Relaxed structures: R-3m Pt2Te3(0001) on Fddd TiSi2(001)

4 cells of Pt2Te3(0001) on 3 of TiSi2(001), with [11-20] along [010]; the film is strained by +3.1% and +2.5% in the plane and −3.6% along its normal. The learned potential PET-MAD placed the film on the substrate, for up to three pairs of terminations. DFT then relaxed up to 6 Å on each side of the interface, with the rest of the substrate held and the rest of the film rigid, and the same atoms of each slab alone.

The interface (16 Pt, 36 Si, 24 Te and 18 Ti atoms), relaxed in r2SCAN+rVV10:
94
Lattice="7.1139 4.1312 0 -7.1555 4.1312 0 0 0 40.32" pbc="T T F"
Si -2.375 1.488 6.574
Si 2.381 1.488 6.574
Si -0.024 2.642 6.576
Ti -2.403 4.13 6.552
Ti 2.353 4.13 6.552
Ti 7.11 4.13 6.552
Si -0.018 5.619 6.574
Si -2.423 6.773 6.576
Si 2.333 6.773 6.576
Si 0.021 1.376 8.682
Si -2.422 2.752 8.681
Si 2.334 2.752 8.681
Ti -4.778 4.131 8.655
Ti -0.022 4.131 8.655
Ti 4.735 4.131 8.655
Si -2.378 5.507 8.682
Si 2.378 5.507 8.682
Si -0.065 6.883 8.681
Ti -1.2 2.065 10.79
Ti 3.556 2.065 10.79
Si -3.562 3.47 10.787
Si 1.195 3.47 10.787
Si 5.951 3.47 10.787
Si -5.997 4.792 10.787
Si -1.241 4.792 10.787
Si 3.515 4.792 10.787
Ti 1.157 6.197 10.79
Ti -3.588 2.073 12.89
Ti 1.183 2.059 12.921
Si -5.932 3.465 12.902
Si -1.182 3.457 12.919
Si 3.566 3.464 12.903
Si -3.611 4.8 12.928
Si 1.134 4.798 12.909
Si 5.894 4.804 12.894
Ti -1.215 6.194 12.886
Si -2.381 1.396 14.987
Ti 7.111 4.129 15.031
Si -2.443 6.861 14.989
Si -0.014 2.763 15.059
Ti -2.381 4.137 15.076
Ti 2.348 4.135 15.055
Si -4.77 5.466 15.1
Si 0.024 5.558 15.055
Si 2.303 6.885 15.083
Si -0.198 1.411 17.142
Si -2.379 2.626 17.147
Si 2.537 2.696 17.134
Ti 4.73 4.131 17.104
Si 2.488 5.557 17.141
Ti -0.049 4.15 17.191
Si -2.37 5.638 17.151
Si -0.192 6.872 17.164
Ti -4.748 4.111 17.387
Te 1.12 2.176 19.358
Te 1.085 6.043 19.448
Te -2.302 4.122 19.505
Te 4.729 4.115 19.818
Pt -4.766 4.113 20.833
Pt -1.24 2.043 21.065
Pt 2.394 4.128 21.123
Pt -1.247 6.193 21.068
Te -7.056 4.134 22.24
Te -3.654 2.157 22.312
Te -0.014 4.113 22.323
Te -3.681 6.093 22.296
Te 1.14 2.039 24.918
Te -2.438 4.105 24.918
Te 4.697 4.105 24.918
Te 1.119 6.17 24.918
Pt -1.239 2.044 26.056
Pt -4.817 4.109 26.056
Pt 2.318 4.109 26.056
Pt -1.26 6.175 26.056
Pt 3.518 2.047 27.483
Pt -0.06 4.113 27.483
Pt 7.075 4.113 27.483
Pt 3.497 6.178 27.483
Te 1.138 2.051 28.622
Te -2.439 4.117 28.622
Te 4.695 4.117 28.622
Te 1.117 6.182 28.622
Te -1.255 2.047 31.263
Te -4.833 4.113 31.263
Te 2.302 4.113 31.263
Te -1.276 6.178 31.263
Pt 3.498 2.049 32.584
Pt -0.079 4.115 32.584
Pt 7.055 4.115 32.584
Pt 3.478 6.18 32.584
Te 1.118 2.052 33.916
Te -2.459 4.118 33.916
Te 4.675 4.118 33.916
Te 1.098 6.184 33.916

The strained slab of R-3m Pt2Te3(0001) alone (16 Pt and 24 Te atoms), relaxed in r2SCAN+rVV10:
40
Lattice="7.1139 4.1312 0 -7.1555 4.1312 0 0 0 28" pbc="T T F"
Te 1.235 2.051 6.887
Te -2.343 4.117 6.887
Te 4.792 4.117 6.887
Te 1.214 6.182 6.887
Pt -1.15 2.054 8.208
Pt -4.727 4.119 8.208
Pt 2.407 4.119 8.208
Pt -1.17 6.185 8.208
Te -3.524 2.056 9.526
Te -7.101 4.122 9.526
Te 0.033 4.122 9.526
Te -3.544 6.187 9.526
Te 1.173 2.061 12.149
Te -2.404 4.126 12.149
Te 4.73 4.126 12.149
Te 1.153 6.192 12.149
Pt -1.206 2.065 13.286
Pt -4.784 4.131 13.286
Pt 2.351 4.131 13.286
Pt -1.227 6.196 13.286
Pt -0.005 0.003 14.713
Pt -3.583 2.069 14.713
Pt 3.552 2.069 14.713
Pt -0.026 4.134 14.713
Te 1.172 2.072 15.853
Te -2.406 4.138 15.853
Te 4.729 4.138 15.853
Te 1.151 6.204 15.853
Te -1.222 2.068 18.494
Te -4.8 4.134 18.494
Te 2.335 4.134 18.494
Te -1.243 6.2 18.494
Pt 3.532 2.071 19.815
Pt -0.046 4.136 19.815
Pt 7.089 4.136 19.815
Pt 3.511 6.202 19.815
Te 1.152 2.074 21.147
Te -2.426 4.139 21.147
Te 4.709 4.139 21.147
Te 1.131 6.205 21.147
